Relaxed point defects in Ba2Mg16In (R3m)

Each is one defect in a periodic cell, named by the atoms that it adds and removes. Nearby atoms may have rearranged, and its site needn't be the most stable one. Unless it was free, the lattice is the bulk crystal's, which may come from another functional.

One interstitial H atom (Ba2HInMg16), relaxed in r2SCAN with the lattice free:
20
Lattice="-0.033 6.1541 10.3149 -5.3239 -3.0539 10.3182 -0.053 0.0251 15.4576" pbc="T T T"
Mg -2.664 -1.5 7.665
Mg -3.104 -0.001 10.245
Mg -1.543 2.648 10.208
Ba -0.033 6.142 10.372
Mg -2.642 1.567 12.818
H -0.687 5.038 12.836
Mg -3.778 0.388 15.382
Mg -2.269 3.073 15.426
Mg -5.297 0.016 17.971
Mg -2.731 1.626 18.166
Mg -3.782 -0.336 20.55
Mg -1.593 3.466 20.54
Mg -2.605 1.549 22.916
Mg -5.342 0.103 23.299
Mg -2.669 4.655 23.316
Ba -5.339 3.078 25.578
Mg -5.352 0.091 28.088
Mg -2.672 4.669 28.097
Mg -5.356 3.093 29.433
In -5.386 3.091 32.401
